Relaxed structures: P-6m2 InSe(0001) on P-3m1 TiS2(0001)

3 cells of InSe(0001) on 4 of TiS2(0001), with [1-100] along [11-20]; the film is strained by −2.1% and −2.1% in the plane and +1.6% along its normal. The learned potential PET-MAD placed the film on the substrate, for up to three pairs of terminations. DFT then relaxed up to 6 Å on each side of the interface, with the rest of the substrate held and the rest of the film rigid, and the same atoms of each slab alone.

The interface (24 In, 32 S, 24 Se and 16 Ti atoms), relaxed in r2SCAN+rVV10:
96
Lattice="6.8243 0 0 -3.4122 5.9101 0 0 0 69.12" pbc="T T F"
S 1.704 0.979 7.389
S 5.116 0.979 7.389
S -0.002 3.934 7.389
S 3.41 3.934 7.389
Ti 1.701 2.942 8.8
Ti 5.113 2.942 8.8
Ti -0.005 5.897 8.8
Ti 3.407 5.897 8.8
S -0.002 1.965 10.204
S 3.411 1.965 10.204
S -1.708 4.92 10.204
S 1.704 4.92 10.204
S 1.706 0.985 13.114
S 5.118 0.985 13.114
S 0 3.94 13.114
S 3.412 3.94 13.114
Ti 0 0 14.521
Ti 3.412 0 14.521
Ti -1.706 2.955 14.521
Ti 1.706 2.955 14.521
S 0 1.97 15.928
S 3.412 1.97 15.928
S -1.706 4.925 15.928
S 1.706 4.925 15.928
S 1.706 0.985 18.838
S 5.118 0.985 18.838
S 0 3.94 18.838
S 3.412 3.94 18.838
Ti 0 0 20.245
Ti 3.412 0 20.245
Ti -1.706 2.955 20.245
Ti 1.706 2.955 20.245
S 0 1.97 21.652
S 3.412 1.97 21.652
S -1.706 4.925 21.652
S 1.706 4.925 21.652
S 1.721 1.007 24.557
S 5.131 1.003 24.556
S 0.011 3.957 24.56
S 3.424 3.958 24.559
Ti 0.007 0.016 25.966
Ti 3.43 0.025 25.959
Ti -1.691 2.981 25.958
Ti 1.721 2.964 25.961
S 0.003 1.99 27.367
S 3.424 1.988 27.379
S 1.722 4.938 27.363
S -1.69 4.951 27.357
Se 4.712 0.141 30.615
Se 1.318 2.095 30.613
Se -2.116 4.053 30.627
In 0.166 0.13 31.919
In 3.576 2.093 31.945
In 0.172 4.067 31.916
In 0.167 0.127 34.703
In 3.579 2.097 34.715
In 0.168 4.067 34.702
Se 4.717 0.127 36.019
Se 1.304 2.097 36.019
Se -2.108 4.067 36.019
Se 0.168 0.132 39.185
Se 3.58 2.102 39.185
Se 0.168 4.072 39.185
In 2.443 0.132 40.499
In -0.969 2.102 40.499
In 2.443 4.072 40.499
In 2.442 0.126 43.284
In -0.971 2.096 43.284
In 2.442 4.066 43.284
Se 0.167 0.127 44.598
Se 3.579 2.097 44.598
Se 0.167 4.067 44.598
Se 4.716 0.131 47.764
Se 1.304 2.101 47.764
Se -2.108 4.071 47.764
In 0.167 0.131 49.078
In 3.579 2.1 49.078
In 0.167 4.071 49.078
In 0.167 0.126 51.863
In 3.579 2.096 51.863
In 0.167 4.066 51.863
Se 4.717 0.127 53.178
Se 1.304 2.097 53.178
Se -2.108 4.067 53.178
Se 0.168 0.132 56.343
Se 3.58 2.102 56.343
Se 0.168 4.072 56.343
In 2.443 0.132 57.657
In -0.969 2.102 57.657
In 2.443 4.072 57.657
In 2.453 0.126 60.443
In -0.959 2.096 60.443
In 2.453 4.066 60.443
Se 0.179 0.125 61.757
Se 3.591 2.095 61.757
Se 0.179 4.065 61.757

The strained slab of P-6m2 InSe(0001) alone (24 In and 24 Se atoms), relaxed in r2SCAN+rVV10:
48
Lattice="6.8243 0 0 -3.4122 5.9101 0 0 0 44.8" pbc="T T F"
Se 4.725 0.126 6.823
Se 1.313 2.095 6.824
Se -2.1 4.065 6.825
In 0.175 0.126 8.141
In 3.587 2.094 8.141
In 0.175 4.066 8.14
In 0.167 0.129 10.928
In 3.58 2.099 10.928
In 0.169 4.069 10.927
Se 4.717 0.13 12.239
Se 1.305 2.1 12.239
Se -2.107 4.07 12.239
Se 0.169 0.135 15.404
Se 3.581 2.104 15.404
Se 0.169 4.075 15.404
In 2.443 0.134 16.718
In -0.969 2.104 16.718
In 2.444 4.074 16.718
In 2.442 0.129 19.503
In -0.97 2.099 19.503
In 2.442 4.069 19.503
Se 0.168 0.129 20.818
Se 3.58 2.099 20.818
Se 0.168 4.069 20.818
Se 4.717 0.134 23.984
Se 1.305 2.103 23.984
Se -2.108 4.074 23.984
In 0.167 0.133 25.297
In 3.579 2.103 25.297
In 0.167 4.073 25.297
In 0.167 0.129 28.082
In 3.579 2.099 28.082
In 0.167 4.069 28.082
Se 4.717 0.13 29.397
Se 1.305 2.1 29.397
Se -2.107 4.07 29.397
Se 0.169 0.135 32.563
Se 3.581 2.104 32.563
Se 0.169 4.075 32.563
In 2.443 0.134 33.876
In -0.969 2.104 33.876
In 2.444 4.074 33.876
In 2.454 0.129 36.662
In -0.959 2.099 36.662
In 2.454 4.069 36.662
Se 0.18 0.128 37.977
Se 3.592 2.098 37.977
Se 0.18 4.068 37.977
